Relaxed surfaces of La3Pd4Zn4 (Immm)

Miller indices refer to the conventional cell with roughly a = 4.3 Å, b = 7.4 Å, c = 14.4 Å. A slab's termination, or an adsorbate's site, needn't be the most stable one. Unless it was free, the lattice is the bulk crystal's, which may come from another functional.

A (011) slab (6 La, 8 Pd and 8 Zn atoms), relaxed in r2SCAN:
22
Lattice="4.1985 0 0 2.0993 8.1201 0 0 0 27.1273" pbc="T T F"
La 4.199 0.141 7.888
Zn 2.099 4.844 8.035
Pd 2.099 2.291 8.361
Pd 4.199 6.268 8.738
Zn 2.099 0.474 10.175
La 4.199 3.358 10.266
Zn 2.099 6.295 10.348
Pd 4.199 0.605 11.682
Pd 2.099 4.417 12.208
Zn 2.099 1.795 12.694
La 4.199 6.738 12.712
Zn 4.199 0.272 14.434
La 4.199 3.449 14.415
Pd 2.099 5.77 14.92
Pd 2.099 1.462 15.445
Zn 2.099 3.892 16.78
La 4.199 6.829 16.861
Zn 4.199 1.593 16.952
Pd 4.199 3.919 18.389
Pd 2.099 7.896 18.766
Zn 2.099 5.344 19.092
La 2.099 1.926 19.24

A (121) slab (12 La, 16 Pd and 16 Zn atoms), relaxed in r2SCAN:
44
Lattice="8.3871 0 0 -2.9977 9.8291 0 0 0 25.4363" pbc="T T F"
Zn 1.777 8.846 7.93
Pd 5.652 1.319 8.4
Pd 1.515 2.749 8.547
Zn 7.4 3.179 8.519
La 0.823 5.806 8.499
Zn 6.124 6.56 8.608
La -0.014 0.07 8.792
Pd 3.657 7.259 8.854
La 4.276 3.952 9.103
Zn 3.192 0.909 9.199
Pd -0.47 8.245 9.268
Pd 6.794 4.628 10.592
Zn 6.232 2.079 10.731
Pd 2.583 5.697 11.035
La 2.161 8.861 10.982
La 1.09 3.07 11.412
Zn 0.076 6.499 11.396
La 5.374 7.059 11.617
Zn -0.898 9.432 11.557
Pd 7.963 0.378 11.674
Pd 3.779 1.579 11.749
Zn 4.431 4.11 12.226
Zn -1.278 4.922 13.21
Pd -0.627 7.453 13.688
La 6.166 1.973 13.819
Pd 3.577 8.654 13.763
Zn 1.053 9.429 13.879
Zn 3.077 2.533 14.041
La 2.063 5.962 14.025
Pd 0.57 3.335 14.402
La 0.992 0.171 14.455
Zn 5.308 6.953 14.705
Pd 4.745 4.404 14.844
Pd 3.622 0.787 16.168
Zn -0.039 8.123 16.237
La -1.123 5.08 16.333
Pd -0.505 1.773 16.582
La 3.167 8.962 16.645
Zn 5.416 2.472 16.828
La 2.33 3.226 16.938
Zn 4.14 5.853 16.917
Pd 1.637 6.283 16.889
Pd 5.888 7.713 17.037
Zn 1.375 0.186 17.507

A (114) slab (15 La, 20 Pd and 20 Zn atoms), relaxed in r2SCAN:
55
Lattice="8.5308 0 0 -0.1327 10.2752 0 0 0 27.8715" pbc="T T F"
Zn 4.377 5.172 8.175
Pd 0.107 2.232 8.635
Pd 0.8 8.048 8.611
La 1.149 4.946 8.727
Zn 6.256 1.207 8.791
Zn 6.596 3.96 8.757
La 3.138 0.06 8.882
Pd 4.292 2.852 9.104
La 6.321 7.733 9.067
Pd 3.392 7.214 9.28
Zn -0.009 10.198 9.778
Zn 2.115 2.576 10.439
Pd 7.269 5.604 10.762
Pd 6.231 9.953 10.922
La 7.625 2.488 11.337
Zn 4.463 1.58 11.381
La 1.054 7.62 11.417
Zn 4.023 8.649 11.389
La 4.261 5.078 11.466
Pd 2.177 0.286 11.659
Pd 1.293 4.607 11.86
Zn 6.538 7.685 12.321
Zn 8.302 10.15 12.89
Pd 5.19 3.007 13.46
Pd 4.285 7.252 13.591
La 2.199 2.475 13.936
Zn 2.269 9.198 13.87
La 5.302 10.093 13.885
La 7.494 5.133 13.987
Zn 1.996 6.028 14.002
Pd -0.02 7.974 14.281
Pd 7.739 1.943 14.411
Zn 4.494 5.075 14.982
Zn 6.259 7.541 15.551
Pd 3.105 0.344 16.011
Pd 2.221 4.664 16.212
La 0.004 10.148 16.406
La 5.304 2.463 16.534
Zn 8.466 3.371 16.49
Zn 0.243 6.577 16.483
La 3.212 7.606 16.455
Pd 6.565 5.273 16.949
Pd 5.527 9.622 17.109
Zn 2.283 2.375 17.433
Zn 4.274 5.028 18.093
Pd 0.873 8.012 18.592
Pd 0.106 2.098 18.768
La 6.475 7.493 18.805
La 1.26 4.891 18.989
La 3.25 0.004 19.144
Zn 6.333 0.991 19.115
Zn 6.673 3.744 19.081
Pd 4.292 2.719 19.237
Pd 3.466 7.178 19.26
Zn -0.112 10.053 19.697

A (001) slab (6 La, 8 Pd and 8 Zn atoms), relaxed in r2SCAN with the first 8 atoms held:
22
Lattice="4.1985 0 0 0 7.4261 0 0 0 28.2008" pbc="T T F"
La 0 3.713 11.277
La 0 0 13.159
Pd 2.099 2.242 13.159
Pd 2.099 5.184 13.159
La 0 3.713 15.041
Zn 2.099 1.409 15.655
Zn 2.099 6.017 15.655
Pd 0 0 16.282
La 2.099 0 7.849
Zn 0 2.303 8.497
Zn 0 5.123 8.497
Pd 2.099 3.713 8.982
Pd 0 0 9.922
Zn 2.099 1.405 10.673
Zn 2.099 6.021 10.673
Pd 2.099 3.713 17.245
Zn 0 2.271 17.798
Zn 0 5.155 17.798
La 2.099 0 18.583
La 2.099 3.713 20.063
Pd 0 1.433 20.218
Pd 0 5.993 20.218
